Relaxed structures from a DFT study of these cases:
- an O vacancy with added S near the interface of amorphous Al2O3 on amorphous InGaZnO4
- an O vacancy near the interface of amorphous Al2O3 on amorphous InGaZnO4

They can include metastable forms and reference structures, such as a clean host or a free molecule. Learned potentials proposed many of the starting structures, and made any amorphous part.

A periodic cell (Al52Ga20In20O157SZn20, charge +3, net moment 1 μB), relaxed in HSE06:
270
Lattice="11 0 0 0 11 0 0 0 25.6374" pbc="T T T"
O 7.717 9.511 0.196
Ga 8.404 3.727 0.265
O 0.33 9.923 0.315
In 2.543 3.804 0.432
Zn 6.887 0.19 0.601
Zn 3.682 0.389 0.728
In 3.537 7.398 0.791
Ga 5.564 4.729 1.042
O 9.111 5.29 0.98
In 0.034 6.092 1.034
O 1.445 7.656 0.987
O 5.769 2.887 1.114
O 3.849 5.36 1.194
In 9.474 9.052 1.153
O 3.094 2.109 1.609
O 9.066 2.647 1.585
Zn 10.966 2.899 1.622
O 0.444 1.007 1.738
O 3.457 9.512 1.699
Zn 1.568 9.51 1.853
S 5.871 7.614 2.005
O 5.572 0.214 2.092
O 0.978 4.452 2.131
O 9.812 7.436 2.504
Ga 5.814 1.933 2.621
O 6.462 5.26 2.574
O 8.924 10.459 2.663
Zn 8.452 5.756 2.781
Ga 10.506 0.275 3.11
Ga 2.928 1.982 3.413
O 5.103 7.566 3.405
Zn 8.847 2.867 3.496
O 0.529 9.668 3.487
In 4.457 9.98 3.514
O 1.381 6.725 3.626
O 7.194 1.927 3.803
O 4.679 2.62 3.904
Ga 1.485 4.848 3.895
Ga 10.952 7.859 3.908
Zn 5.223 4.774 4.013
O 2.959 0.303 4.107
O 9.215 4.596 4.191
O 1.723 2.964 4.323
O 10.066 1.48 4.415
Zn 3.177 7.005 4.39
In 7.87 0.072 4.527
O 3.367 5.099 4.49
O 6.189 9.829 4.614
O 3.262 8.77 5.049
Zn 1.747 10.039 5.009
O 8.027 7.009 5.211
In 6.301 7.989 5.425
Ga 5.789 2.398 5.543
O 6.257 4.208 5.543
Zn 0.149 2.76 5.603
O 10.881 7.992 5.697
O 0.923 4.819 5.767
O 9.085 10.137 5.9
In 8.315 5.035 5.97
O 6.924 1.128 6.215
In 2.83 3.885 6.264
O 4.93 6.767 6.29
O 4.198 2.203 6.557
Zn 0.427 6.393 6.707
In 9.029 8.208 6.756
O 1.079 10.616 6.751
Zn 2.806 0.83 7.092
O 1.51 2.441 7.137
O 9.782 2.528 7.117
In 3.763 8.24 7.104
In 10.037 0.432 7.19
O 9.577 6.196 7.404
O 4.24 10.3 7.356
Zn 5.64 5.273 7.468
O 6.977 8.708 7.534
O 1.822 7.564 7.655
O 7.48 4.454 7.798
In 6.439 10.836 7.753
O 3.953 4.396 7.935
Ga 0.941 9.184 7.917
O 8.411 0.334 8.534
In 8.043 2.544 8.509
O 10.212 8.908 8.474
Ga 4.372 2.672 8.564
O 6.038 1.887 8.714
In 0.267 3.044 8.755
Zn 8.632 5.504 9.025
O 3.345 1.092 9.109
O 4.213 8.295 9.167
O 10.93 0.962 9.254
O 5.875 6.069 9.308
Ga 3.943 10.188 9.28
O 1.996 9.688 9.381
O 9.481 3.808 9.623
In 6.32 8.11 9.571
Zn 2.219 7.6 9.721
O 5.785 10.331 9.804
Zn 1.632 0.493 10.018
O 1.636 3.89 10.011
O 8.284 7.123 10.133
Ga 9.969 7.948 10.093
O 4.454 3.42 10.38
Ga 4.669 5.272 10.421
O 0.433 6.928 10.4
In 9.36 0.252 10.504
Zn 6.06 1.317 10.607
O 7.95 1.788 10.669
O 3.164 6.371 10.832
Ga 2.815 3.009 11.201
O 9.724 9.372 11.258
O 2.096 1.386 11.614
In 1.172 5.325 11.612
In 9.138 3.11 11.693
O 3.39 9.367 11.841
Zn 7.443 6.395 11.972
Ga 4.214 7.511 12.008
O 5.886 8.448 12.014
O 5.386 5.913 12.065
O 5.198 1.204 12.288
O 10.968 3.646 12.282
O 10.084 1.019 12.409
O 8.077 4.681 12.441
Zn 4.993 10.312 12.458
O 2.764 4.183 12.581
Ga 0.867 1.225 12.943
Ga 9.775 8.929 13.054
O 8.271 7.79 13.226
Ga 2.26 9.129 13.312
O 0.515 8.293 13.374
Zn 4.298 4.851 13.454
O 3.204 7.377 13.511
O 0.5 5.629 13.591
Ga 5.93 2.023 13.726
O 7.794 2.213 13.739
Ga 6.658 8.455 13.811
O 1.472 10.752 13.871
O 5.847 3.826 14.025
Al 0.025 4.001 14.074
Al 7.697 4.102 14.065
O 6.232 10.209 14.11
O 0.68 2.333 14.356
O 9.471 10.043 14.474
Al 0.595 6.997 14.596
In 9.323 1.163 14.748
O 9.376 3.849 14.827
O 7.391 5.591 15.066
O 3.023 9.241 15.125
O 5.673 7.61 15.232
O 4.049 5.688 15.341
Al 3.555 7.505 15.317
O 5.316 1.472 15.432
O 10.13 7.301 15.507
Al 1.839 10.445 15.632
O 1.893 6.767 15.717
Al 6.195 10.958 15.708
O 3.005 3.379 15.826
Al 5.744 5.696 15.83
O 0.627 4.258 15.918
Al 9.736 9.035 15.915
Al 8.598 6.539 15.996
Al 1.325 2.506 16.073
Al 2.363 5.036 16.06
O 7.864 0.357 16.181
O 2.178 0.993 16.307
O 8.116 8.299 16.289
O 0.34 9.687 16.36
O 10.448 1.931 16.536
Al 4.524 2.753 16.454
Al 9.782 3.663 16.639
O 5.664 4.111 16.817
O 5.483 9.777 16.797
Al 6.447 8.224 16.901
O 8.056 2.921 17.207
O 8.94 5.244 17.17
O 3.861 7.67 17.249
O 6.608 6.395 17.357
Al 7.245 4.433 17.579
Al 7.958 1.249 17.695
Al 4.075 9.33 17.749
O 2.594 10.153 17.708
O 2.317 5.233 17.83
O 4.205 1.907 18.01
O 1.491 2.607 18.028
Al 0.851 9.566 18.073
Al 2.51 1.048 18.157
Al 2.634 6.882 18.293
O 6.531 0.63 18.533
O 10.351 3.669 18.45
O 1.232 7.897 18.544
Al 10.829 1.877 18.598
O 6.691 8.503 18.669
O 10.153 9.151 18.712
O 0.712 0.22 18.762
O 9.272 0.967 18.8
Al 1.174 4.267 18.817
Al 7.199 6.812 19.118
O 7.432 4.818 19.302
Al 9.409 5.053 19.264
O 8.952 6.837 19.277
Al 5.313 1.662 19.358
Al 10.628 7.511 19.421
O 0.204 5.708 19.522
O 4.465 9.414 19.521
Al 6.328 10.022 19.648
Al 9.535 10.471 19.688
O 3.486 6.713 19.831
O 2.875 0.864 19.994
O 0.415 2.014 20.363
O 6.039 2.905 20.448
O 2.127 4.105 20.358
O 5.993 6.472 20.389
O 7.97 10.228 20.374
Al 1.112 0.307 20.573
Al 4.797 7.808 20.6
O 5.443 0.472 20.705
Al 6.188 4.728 20.832
Al 3.673 10.508 20.841
O 2.006 9.677 20.863
O 9.546 4.647 20.964
Al 2.983 5.509 21.029
O 10.884 7.619 21.174
O 10.444 10.568 21.164
O 6.084 8.923 21.287
Al 1.414 2.896 21.476
Al 10.992 5.721 21.573
O 4.45 4.736 21.744
Al 6.608 1.71 21.77
Al 1.554 8.167 21.774
Al 7.517 9.649 21.926
O 1.733 6.305 21.987
O 3.659 8.062 21.979
O 8.252 2.353 22.267
O 1.192 0.714 22.41
Al 8.815 4.178 22.449
O 7.131 4.893 22.429
O 0.466 3.927 22.516
O 2.816 2.538 22.591
O 3.868 10.869 22.66
O 6.964 0.119 22.821
Al 10.921 10.56 22.832
Al 4.226 3.471 22.953
O 5.62 2.387 23.088
O 9.848 5.789 23.087
O 8.46 8.798 23.14
Al 2.624 0.921 23.327
O 0.749 9.034 23.274
Al 4.235 7.922 23.593
Al 5.364 10.806 23.56
Al 8.77 1.704 23.841
Al 9.309 7.265 23.764
Al 6.547 5.694 23.907
O 10.117 0.547 24.135
O 5.03 6.474 24.124
O 5.565 9.1 24.059
O 9.365 3.478 24.206
Al 0.162 3.942 24.21
O 7.675 6.921 24.486
Al 7.194 8.602 24.47
O 2.864 8.214 24.647
O 4.179 3.494 24.729
Al 5.759 2.463 24.945
O 2.232 0.487 24.963
Al 1.032 8.489 24.964
O 5.181 0.694 25.07
O 7.537 1.815 25.115
O 1.098 5.11 25.123
O 6.725 4.44 25.176
O 10.313 7.7 25.152
O 0.661 2.588 25.303
Al 0.554 0.755 25.558

A periodic cell (Al52Ga20In20O157SZn20, charge +2), relaxed in HSE06:
270
Lattice="11 0 0 0 11 0 0 0 25.6374" pbc="T T T"
O 7.631 9.575 0.099
Ga 8.291 3.71 0.23
O 0.203 9.911 0.249
In 2.481 3.8 0.474
Zn 6.807 0.242 0.551
Zn 3.562 0.413 0.684
In 3.277 7.337 0.813
O 8.932 5.289 1.019
O 1.273 7.673 1.03
In 10.87 6.078 1.071
In 9.34 9.051 1.112
O 5.746 3.108 1.187
Ga 5.594 5.003 1.229
S 5.689 7.49 1.176
O 3.74 5.319 1.253
O 3.037 2.112 1.628
O 8.966 2.646 1.59
Zn 10.875 2.833 1.631
O 0.333 0.932 1.71
O 3.345 9.592 1.658
Zn 1.46 9.62 1.802
O 5.607 0.298 2.111
O 0.835 4.413 2.162
O 9.68 7.447 2.52
Ga 5.798 2.028 2.62
O 5.864 8.198 2.602
O 8.848 10.399 2.706
O 6.396 5.349 2.901
Zn 8.41 5.663 2.878
Ga 10.43 0.227 3.133
Ga 2.916 1.964 3.438
In 4.521 9.967 3.387
Zn 8.805 2.79 3.518
O 0.49 9.651 3.501
O 1.178 6.657 3.662
O 7.133 1.897 3.863
O 4.641 2.645 3.931
Ga 1.325 4.775 3.927
Ga 10.807 7.88 3.932
O 3.027 0.282 4.107
O 9.254 4.499 4.237
Zn 5.109 4.701 4.191
O 1.683 2.92 4.35
O 10.045 1.45 4.421
O 3.242 5.109 4.539
Zn 2.862 6.958 4.544
In 7.753 10.968 4.549
In 6.346 7.615 4.607
O 6.12 9.657 4.714
O 3.327 8.701 4.894
Zn 1.806 10.021 4.949
O 8.125 6.936 5.173
Ga 5.785 2.328 5.568
Zn 0.111 2.684 5.632
O 6.263 4.128 5.641
O 10.825 8.01 5.731
O 0.849 4.777 5.817
O 9.041 10.113 5.925
In 8.367 4.973 6.013
O 5.136 6.747 6.047
O 6.876 1.021 6.224
In 2.773 3.869 6.305
O 4.169 2.191 6.558
Zn 0.403 6.408 6.7
O 1.119 10.585 6.702
In 8.923 8.194 6.805
In 4.077 8.259 6.943
Zn 2.804 0.802 7.085
In 10.05 0.348 7.232
O 1.492 2.409 7.158
O 9.78 2.455 7.151
O 4.287 10.303 7.324
Zn 5.694 5.261 7.424
O 9.572 6.197 7.431
O 1.985 7.548 7.494
O 7.537 4.428 7.837
O 7.086 8.717 7.792
Ga 1.025 9.111 7.827
In 6.485 10.768 7.808
O 3.984 4.407 7.907
In 8.071 2.517 8.549
Ga 4.39 2.659 8.532
O 10.302 8.884 8.466
O 8.436 0.317 8.592
O 6.063 1.882 8.694
In 0.278 3 8.788
O 3.35 1.084 9.078
Zn 8.667 5.489 9.067
O 4.295 8.25 9.051
Ga 3.95 10.141 9.231
O 10.956 0.922 9.289
O 5.935 6.035 9.289
O 2.051 9.645 9.325
Zn 2.343 7.504 9.557
O 9.506 3.772 9.66
In 6.371 8.073 9.658
O 5.722 10.358 9.876
Zn 1.673 0.433 10.014
O 1.646 3.905 10.008
Ga 10.059 7.956 10.108
O 8.387 7.083 10.21
O 4.481 3.401 10.354
Ga 4.736 5.249 10.415
O 0.536 6.929 10.367
In 9.385 0.236 10.55
Zn 6.046 1.329 10.586
O 7.956 1.763 10.717
O 3.239 6.366 10.797
Ga 2.835 3.016 11.172
O 9.791 9.362 11.314
O 2.086 1.406 11.586
In 1.208 5.345 11.63
In 9.157 3.087 11.732
O 3.432 9.338 11.82
Zn 7.535 6.391 12.004
Ga 4.249 7.492 12
O 5.942 8.427 11.993
O 5.44 5.902 12.062
O 5.211 1.213 12.281
O 10.966 3.704 12.31
Zn 5.047 10.307 12.37
O 10.1 1.027 12.463
O 2.814 4.202 12.546
O 8.107 4.665 12.479
Ga 0.894 1.261 12.953
Ga 9.818 8.945 13.134
O 8.317 7.8 13.268
Ga 2.303 9.116 13.293
O 0.553 8.295 13.432
Zn 4.337 4.856 13.455
O 3.251 7.369 13.512
Ga 5.967 2.024 13.701
O 0.582 5.644 13.655
O 7.832 2.213 13.785
Ga 6.697 8.458 13.82
O 1.525 10.765 13.827
O 5.879 3.822 14.034
Al 0.044 4.03 14.109
Al 7.725 4.109 14.106
O 6.264 10.211 14.082
O 0.771 2.401 14.345
O 9.511 10.011 14.6
Al 0.636 7.013 14.669
In 9.302 1.11 14.818
O 9.403 3.877 14.878
O 7.429 5.621 15.079
O 3.094 9.265 15.088
O 5.711 7.635 15.245
O 4.104 5.716 15.338
Al 3.62 7.536 15.322
O 5.321 1.472 15.382
O 10.19 7.29 15.626
Al 1.912 10.476 15.571
Al 6.176 10.954 15.682
O 3.038 3.408 15.772
O 1.962 6.801 15.762
Al 5.791 5.736 15.851
O 0.663 4.277 16.006
Al 1.363 2.533 16.061
Al 2.436 5.063 16.062
Al 8.63 6.534 16.054
Al 9.812 9.027 16.101
O 7.81 0.357 16.235
O 2.201 1.014 16.281
O 8.152 8.286 16.347
O 0.471 9.704 16.334
Al 4.575 2.797 16.38
O 10.473 1.912 16.507
Al 9.762 3.614 16.686
O 5.704 4.143 16.786
O 5.517 9.784 16.805
Al 6.482 8.243 16.938
O 8.908 5.2 17.221
O 8.033 2.88 17.261
O 3.932 7.699 17.285
O 6.614 6.418 17.395
Al 7.233 4.398 17.638
O 2.715 10.214 17.715
Al 7.86 1.219 17.773
O 2.482 5.227 17.835
Al 4.16 9.345 17.827
O 4.246 1.983 17.897
O 1.507 2.609 18.031
Al 0.981 9.624 18.038
Al 2.604 1.089 18.108
Al 2.69 6.899 18.3
O 10.309 3.567 18.494
O 1.341 7.989 18.547
O 10.145 9.131 18.458
O 6.436 0.616 18.643
Al 10.853 1.827 18.61
O 9.284 0.872 18.743
Al 1.144 4.326 18.656
O 6.684 8.529 18.719
O 0.821 0.228 18.815
O 0.118 5.777 18.947
Al 9.434 5.097 19.204
Al 7.182 6.828 19.157
Al 10.667 7.483 19.244
O 8.922 6.886 19.303
Al 5.056 1.587 19.439
O 7.421 4.811 19.357
O 4.516 9.416 19.623
Al 9.463 10.339 19.583
Al 6.343 10.033 19.753
O 3.304 0.952 19.862
O 3.445 6.766 19.907
O 1.914 4.253 20.341
O 0.429 1.95 20.42
O 5.884 2.918 20.438
O 5.936 6.465 20.394
O 7.968 10.216 20.427
Al 0.929 0.229 20.692
Al 4.814 7.837 20.688
Al 6.125 4.72 20.82
O 5.556 0.438 20.88
O 9.69 4.761 20.939
O 2.042 9.782 20.855
Al 3.701 10.544 20.895
O 0.04 7.538 20.978
O 10.4 10.398 21.032
Al 2.921 5.538 21.059
O 6.16 8.877 21.44
Al 1.27 3.028 21.457
Al 6.588 1.776 21.702
Al 1.595 8.195 21.747
O 4.353 4.708 21.78
Al 10.997 5.821 21.759
O 3.613 8.172 22.004
O 1.752 6.326 22.111
Al 7.58 9.703 22.056
O 8.195 2.47 22.189
Al 8.817 4.282 22.414
O 7.086 4.938 22.4
O 0.937 0.49 22.512
O 2.631 2.466 22.513
O 0.4 4.01 22.598
O 3.788 10.96 22.689
Al 10.537 10.285 22.819
O 7.116 0.255 22.945
Al 4.087 3.356 22.898
O 8.998 9.12 22.931
O 5.496 2.26 23.069
O 9.756 5.977 23.061
O 0.648 8.88 23.228
Al 2.397 0.848 23.302
Al 5.35 0.141 23.539
Al 4.136 8.205 23.642
Al 8.544 1.625 23.744
Al 9.287 7.52 23.696
Al 6.542 5.83 23.85
O 9.929 0.547 24.13
O 5.397 9.414 24.095
O 9.273 3.57 24.172
O 5.166 6.876 24.217
O 7.618 7.208 24.183
Al 0.062 3.911 24.285
O 4.047 3.513 24.656
O 2.718 8.219 24.661
Al 6.574 8.415 24.929
O 2.108 0.496 24.97
Al 5.644 2.641 25.025
Al 0.905 8.461 24.956
O 7.426 1.997 25.103
O 5.115 0.864 25.153
O 6.598 4.617 25.172
O 0.987 5.099 25.191
O 10.196 7.69 25.204
O 0.553 2.56 25.322
Al 0.384 0.728 25.482

A periodic cell (Al52Ga20In20O157SZn20, charge +2), relaxed in HSE06:
270
Lattice="11 0 0 0 11 0 0 0 25.6374" pbc="T T T"
O 0.18 9.926 0.212
Ga 8.352 3.701 0.26
Zn 6.827 0.255 0.516
In 2.568 3.957 0.497
Zn 3.567 0.526 0.655
In 3.336 7.508 0.982
O 8.927 5.287 1.088
In 10.888 6.101 1.079
O 1.286 7.715 1.076
In 9.314 9.038 1.073
O 3.876 5.502 1.21
O 5.829 3.213 1.257
Ga 5.712 5.121 1.272
S 6.382 7.402 1.374
O 3.07 2.224 1.618
O 9.081 2.631 1.592
Zn 10.991 2.827 1.63
O 3.313 9.694 1.579
O 0.423 0.898 1.73
Zn 1.425 9.759 1.773
O 5.631 0.299 2.09
O 0.911 4.445 2.153
O 5.067 7.796 2.334
O 9.725 7.45 2.526
Ga 5.852 2.024 2.617
O 8.883 10.404 2.647
Zn 8.5 5.719 2.976
Ga 10.448 0.23 3.139
O 6.362 5.419 3.127
In 4.496 9.932 3.313
Ga 2.911 1.966 3.416
Zn 8.847 2.748 3.513
O 0.516 9.665 3.513
O 1.221 6.661 3.694
O 7.199 1.833 3.83
O 4.659 2.574 3.936
Ga 1.344 4.777 3.939
Ga 10.863 7.901 3.919
O 3.036 0.268 4.042
O 1.683 2.912 4.344
O 9.288 4.447 4.269
Zn 5.071 4.561 4.272
O 6.218 9.347 4.297
In 6.236 7.307 4.413
In 7.688 10.832 4.431
O 10.091 1.424 4.452
O 3.235 5.075 4.56
Zn 2.914 6.94 4.565
O 3.346 8.705 4.885
Zn 1.841 10.03 4.949
O 8.06 6.848 5.151
Ga 5.705 2.214 5.594
Zn 0.085 2.721 5.624
O 6.253 3.986 5.707
O 10.782 8 5.718
O 0.834 4.77 5.82
O 8.972 10.087 5.878
O 6.614 0.726 6.047
In 8.36 4.909 6.032
O 5.094 6.684 6.048
In 2.733 3.859 6.336
O 4.089 2.16 6.57
Zn 0.376 6.41 6.689
In 8.858 8.157 6.741
O 1.085 10.576 6.682
In 4.088 8.23 6.944
In 10.005 0.359 7.131
Zn 2.743 0.779 7.117
O 9.715 2.47 7.126
O 1.438 2.402 7.163
O 4.234 10.269 7.331
Zn 5.677 5.226 7.44
O 9.551 6.181 7.419
O 1.967 7.542 7.48
O 7.055 8.685 7.797
Ga 0.987 9.1 7.81
In 6.465 10.733 7.825
O 3.96 4.382 7.923
O 7.522 4.434 7.87
O 10.264 8.86 8.436
O 8.415 0.328 8.532
Ga 4.364 2.633 8.528
O 6.053 1.862 8.624
In 8.064 2.53 8.579
In 0.257 2.986 8.797
O 3.327 1.067 9.088
Zn 8.676 5.489 9.072
O 4.277 8.228 9.064
Ga 3.916 10.113 9.238
O 10.935 0.908 9.251
O 5.903 6.014 9.296
O 2.013 9.629 9.318
Zn 2.318 7.48 9.541
O 9.507 3.767 9.677
In 6.355 8.04 9.664
O 5.693 10.36 9.875
Zn 1.637 0.415 10.013
O 1.646 3.881 10.008
Ga 10.043 7.944 10.079
O 8.37 7.071 10.213
O 0.512 6.903 10.346
O 4.487 3.369 10.355
Ga 4.715 5.227 10.427
In 9.372 0.219 10.499
Zn 6.02 1.327 10.557
O 7.936 1.751 10.692
O 3.215 6.351 10.799
Ga 2.834 2.99 11.173
O 9.778 9.354 11.283
O 2.077 1.385 11.582
In 1.201 5.324 11.617
In 9.148 3.051 11.751
O 3.424 9.34 11.805
Zn 7.536 6.382 12.008
Ga 4.234 7.485 11.992
O 5.93 8.422 11.989
O 5.426 5.896 12.064
O 5.217 1.21 12.272
O 10.963 3.685 12.313
O 10.097 1.018 12.403
Zn 5.046 10.305 12.353
O 2.818 4.183 12.542
O 8.111 4.656 12.477
Ga 0.874 1.256 12.94
Ga 9.814 8.953 13.105
O 8.313 7.81 13.258
Ga 2.301 9.127 13.286
O 0.548 8.3 13.412
Zn 4.336 4.844 13.464
O 3.246 7.382 13.51
O 0.577 5.639 13.637
Ga 5.979 2.016 13.691
O 7.85 2.21 13.77
Ga 6.691 8.465 13.814
O 1.515 10.769 13.826
O 5.887 3.813 14.03
Al 0.039 4.028 14.108
Al 7.725 4.115 14.107
O 6.265 10.219 14.08
O 0.728 2.376 14.353
Al 0.639 7.013 14.644
O 9.519 10.029 14.571
In 9.313 1.126 14.838
O 9.399 3.878 14.885
O 7.43 5.633 15.074
O 3.09 9.274 15.085
O 5.717 7.649 15.249
O 4.11 5.727 15.334
Al 3.617 7.547 15.322
O 5.334 1.482 15.379
O 10.191 7.297 15.598
Al 1.91 10.485 15.572
O 1.96 6.804 15.745
Al 6.183 10.962 15.682
O 3.044 3.416 15.762
Al 5.796 5.761 15.858
O 0.67 4.282 15.988
Al 8.634 6.545 16.049
Al 1.365 2.539 16.061
Al 2.439 5.072 16.06
Al 9.819 9.035 16.057
O 7.82 0.366 16.238
O 2.204 1.022 16.281
O 8.167 8.303 16.343
O 0.463 9.718 16.34
Al 4.585 2.81 16.374
O 10.476 1.924 16.528
Al 9.764 3.626 16.694
O 5.712 4.163 16.785
O 5.523 9.796 16.809
Al 6.499 8.264 16.945
O 8.915 5.215 17.219
O 8.038 2.892 17.268
O 3.934 7.71 17.286
O 6.628 6.442 17.396
Al 7.241 4.413 17.642
O 2.721 10.225 17.717
Al 7.873 1.229 17.779
O 2.489 5.242 17.832
Al 4.167 9.355 17.836
O 4.257 1.996 17.891
O 1.518 2.627 18.029
Al 0.981 9.638 18.048
Al 2.612 1.101 18.11
Al 2.701 6.911 18.312
O 10.319 3.584 18.497
O 1.354 8.001 18.547
O 10.168 9.148 18.5
O 6.447 0.629 18.643
Al 10.862 1.842 18.614
Al 1.156 4.34 18.665
O 6.708 8.554 18.726
O 0.837 0.249 18.817
O 9.293 0.885 18.757
O 0.132 5.793 18.951
Al 9.448 5.115 19.212
Al 7.197 6.851 19.163
O 8.937 6.9 19.311
Al 10.684 7.501 19.258
Al 5.069 1.608 19.438
O 7.432 4.833 19.358
O 4.535 9.43 19.635
Al 9.472 10.354 19.605
Al 6.356 10.058 19.762
O 3.319 0.972 19.862
O 3.455 6.788 19.921
O 1.931 4.269 20.345
O 0.447 1.971 20.423
O 5.898 2.94 20.434
O 5.948 6.492 20.396
O 7.976 10.232 20.449
Al 0.944 0.248 20.696
Al 4.825 7.859 20.715
Al 6.14 4.743 20.821
O 5.569 0.463 20.879
O 9.715 4.771 20.942
O 2.06 9.806 20.858
Al 3.72 10.571 20.904
O 0.064 7.553 20.989
O 10.416 10.419 21.048
Al 2.936 5.554 21.068
Al 1.289 3.045 21.464
O 6.164 8.898 21.486
Al 6.593 1.803 21.713
O 4.372 4.734 21.784
Al 0.018 5.835 21.768
Al 1.618 8.214 21.754
O 3.609 8.205 22.022
O 1.772 6.339 22.124
Al 7.593 9.726 22.081
O 8.208 2.488 22.197
Al 8.838 4.302 22.419
O 7.114 4.965 22.385
O 0.958 0.512 22.513
O 2.654 2.499 22.528
O 0.421 4.026 22.606
O 3.814 10.998 22.698
Al 10.563 10.293 22.831
Al 4.108 3.394 22.917
O 9.022 9.121 22.933
O 7.111 0.275 22.966
O 5.524 2.319 23.08
O 9.769 5.991 23.058
O 0.694 8.893 23.249
Al 2.415 0.878 23.303
Al 5.357 0.176 23.583
Al 9.306 7.527 23.707
Al 4.134 8.225 23.661
Al 8.563 1.652 23.752
Al 6.569 5.84 23.842
O 9.941 0.565 24.115
O 9.299 3.59 24.18
O 5.229 6.939 24.153
O 7.659 7.194 24.247
O 5.348 9.458 24.19
Al 0.092 3.905 24.294
O 4.078 3.58 24.675
O 2.765 8.206 24.737
Al 6.544 8.393 24.923
O 2.115 0.51 24.963
Al 5.704 2.749 25.046
Al 0.942 8.462 24.985
O 7.465 2.025 25.132
O 6.628 4.597 25.135
O 5.139 0.963 25.169
O 1.004 5.109 25.2
O 10.23 7.675 25.211
O 0.55 2.554 25.324
Al 0.385 0.738 25.46
O 7.657 9.622 25.622
